Relaxed structures: P63/mmc RhTe(10-10) on Pmc21 ScAlN2(110) [wurtzite (10-10)]

3 cells of RhTe(10-10) on 2 of ScAlN2(110), with [1-21-3] along [1-10]; the film is strained by +0.4% and −2.6% in the plane and +1.4% along its normal. The learned potential PET-MAD placed the film on the substrate, for up to three pairs of terminations. DFT then relaxed up to 6 Å on each side of the interface, with the rest of the substrate held and the rest of the film rigid, and the same atoms of each slab alone.

The interface (28 Al, 56 N, 24 Rh, 28 Sc and 24 Te atoms), relaxed in r2SCAN+rVV10:
160
Lattice="0 6.7844 0 -9.8678 0 0 0 0 48" pbc="T T F"
Sc -7.352 4.677 7.391
Sc -2.418 4.677 7.391
N -5.464 1.122 7.508
N -0.53 1.122 7.508
N -5.371 4.73 7.549
N -0.437 4.73 7.549
Al -7.2 1.223 7.872
Al -2.266 1.223 7.872
N -7.933 6.409 8.323
N -2.999 6.409 8.323
Sc -4.944 2.88 8.38
Sc -0.011 2.88 8.38
Al -9.832 6.357 8.356
Al -4.899 6.357 8.356
N -7.704 2.896 8.485
N -2.77 2.896 8.485
N -5.261 6.376 10.319
N -0.327 6.376 10.319
N -5.431 2.754 10.409
N -0.498 2.754 10.409
Al -7.301 2.873 10.402
Al -2.368 2.873 10.402
Sc -7.413 6.293 10.35
Sc -2.479 6.293 10.35
N -7.898 1.298 11.213
N -2.964 1.298 11.213
Al -9.79 1.21 11.283
Al -4.856 1.21 11.283
Sc -4.944 4.517 11.325
Sc -0.01 4.517 11.325
N -7.71 4.477 11.37
N -2.776 4.477 11.37
Sc -7.404 1.184 13.21
N -5.242 1.225 13.187
Sc -2.47 1.184 13.21
N -0.308 1.225 13.187
N -5.431 4.391 13.314
N -0.497 4.391 13.314
Al -7.309 4.495 13.256
Al -2.375 4.495 13.256
N -7.898 2.951 14.123
N -2.964 2.951 14.123
Al -9.776 2.847 14.181
Al -4.842 2.847 14.181
N -7.709 6.117 14.25
N -2.775 6.117 14.25
Sc -4.937 6.158 14.226
Sc -0.003 6.158 14.226
Sc -7.404 2.81 16.107
Sc -2.47 2.81 16.107
N -5.242 2.852 16.083
N -0.308 2.852 16.083
N -5.431 6.018 16.21
N -0.497 6.018 16.21
Al -7.309 6.121 16.152
Al -2.375 6.121 16.152
N -7.898 4.577 17.019
N -2.964 4.577 17.019
N -7.709 0.959 17.146
Sc -4.937 1 17.123
N -2.775 0.959 17.146
Sc -0.003 1 17.123
Al -9.776 4.473 17.078
Al -4.842 4.473 17.078
Al -7.309 0.963 19.048
Al -2.375 0.963 19.048
Sc -7.404 4.436 19.003
Sc -2.47 4.436 19.003
N -5.242 4.478 18.98
N -0.308 4.478 18.98
N -5.431 0.86 19.107
N -0.497 0.86 19.107
N -7.898 6.203 19.916
N -2.964 6.203 19.916
N -7.709 2.585 20.043
Sc -4.937 2.627 20.019
N -2.775 2.585 20.043
Sc -0.003 2.627 20.019
Al -9.776 6.1 19.974
Al -4.842 6.1 19.974
Al -2.377 2.599 21.914
Sc -7.405 6.088 21.902
N -5.261 6.103 21.856
Sc -2.472 6.073 21.895
N -0.301 6.12 21.864
N -5.437 2.511 22.021
N -0.479 2.505 22.012
Al -7.314 2.589 21.965
Al -4.853 0.925 22.835
N -2.98 1.06 22.759
N -2.821 4.207 22.838
Al -9.763 0.939 22.856
N -7.884 1.046 22.869
Sc -9.83 4.297 22.876
Sc -4.982 4.295 22.928
N -7.685 4.237 22.952
N -5.236 0.846 24.745
Sc -2.492 0.991 24.743
Al -2.383 4.21 24.701
N -0.335 0.925 24.759
N -0.495 4.17 24.84
Sc -7.432 0.87 24.9
Al -7.352 4.179 24.893
N -5.468 4.191 24.988
Al -4.798 2.542 25.485
Al -9.706 2.579 25.499
N -2.668 5.862 25.543
N -3.009 2.743 25.589
N -7.914 2.635 25.72
N -7.975 5.766 25.823
Sc -4.649 5.862 25.937
Sc -0.401 5.925 25.924
Te -1.199 3.3 27.901
Te -7.714 5.618 27.865
Te -4.512 1.221 28.025
Rh -0.326 5.632 28.954
Rh -5.252 5.654 29.028
Rh -6.941 1.104 29.128
Rh -2.001 1.112 29.136
Rh -8.615 3.347 29.057
Rh -3.615 3.395 29.19
Te -9.408 1.095 30.121
Te -2.793 5.641 30.137
Te -6.108 3.393 30.152
Te -9.379 4.474 31.298
Te -6.101 6.755 31.34
Te -2.802 2.232 31.378
Rh -5.259 2.231 32.49
Rh -0.34 2.223 32.492
Rh -6.931 4.48 32.502
Rh -1.972 4.498 32.476
Rh -3.624 6.743 32.484
Rh -8.555 6.758 32.483
Te -7.74 2.227 33.654
Te -4.451 4.489 33.654
Te -1.161 6.75 33.654
Te -4.452 1.095 34.799
Te -1.162 3.356 34.799
Te -7.741 5.618 34.799
Rh -6.92 1.09 36.004
Rh -1.985 1.097 36.004
Rh -8.563 3.359 36.004
Rh -3.631 3.352 36.004
Rh -5.274 5.62 36.004
Rh -0.342 5.613 36.004
Te -9.386 1.095 37.126
Te -6.097 3.357 37.126
Te -2.808 5.619 37.126
Te -2.806 2.223 38.372
Te -9.384 4.485 38.372
Te -6.095 6.746 38.372
Rh -8.578 -0.001 39.366
Rh -0.325 2.183 39.369
Rh -5.289 2.261 39.366
Rh -6.903 4.444 39.369
Rh -2 4.522 39.366
Rh -3.614 6.706 39.369
Te -7.738 2.222 40.631
Te -4.449 4.484 40.631
Te -1.159 6.745 40.631

The strained slab of P63/mmc RhTe(10-10) alone (24 Rh and 24 Te atoms), relaxed in r2SCAN+rVV10:
48
Lattice="0 6.7844 0 -9.8678 0 0 0 0 25.92" pbc="T T F"
Te -4.437 1.1 6.632
Te -1.148 3.362 6.633
Te -7.727 5.623 6.632
Rh -6.896 1.074 7.872
Rh -1.978 1.127 7.873
Rh -3.607 3.335 7.872
Rh -8.557 3.389 7.873
Rh -0.318 5.597 7.872
Rh -5.268 5.65 7.873
Te -9.371 1.101 8.855
Te -6.082 3.362 8.855
Te -2.793 5.623 8.855
Te -2.793 2.232 10.084
Te -9.371 4.493 10.085
Te -6.082 6.755 10.084
Rh -5.256 2.236 11.214
Rh -0.33 2.227 11.212
Rh -6.908 4.488 11.212
Rh -1.967 4.497 11.214
Rh -3.619 6.75 11.212
Rh -8.546 6.759 11.214
Te -7.727 2.232 12.383
Te -4.437 4.493 12.383
Te -1.148 6.755 12.383
Te -4.438 1.099 13.529
Te -1.149 3.361 13.529
Te -7.728 5.622 13.529
Rh -6.907 1.095 14.733
Rh -1.971 1.102 14.733
Rh -8.55 3.363 14.733
Rh -3.618 3.356 14.733
Rh -5.261 5.625 14.733
Rh -0.329 5.618 14.733
Te -9.373 1.1 15.855
Te -6.083 3.362 15.855
Te -2.794 5.623 15.855
Te -2.792 2.228 17.101
Te -9.371 4.489 17.101
Te -6.082 6.751 17.101
Rh -8.565 0.004 18.095
Rh -0.311 2.188 18.098
Rh -5.276 2.266 18.095
Rh -6.89 4.449 18.098
Rh -1.986 4.527 18.095
Rh -3.601 6.71 18.098
Te -7.725 2.227 19.36
Te -4.435 4.488 19.36
Te -1.146 6.75 19.36
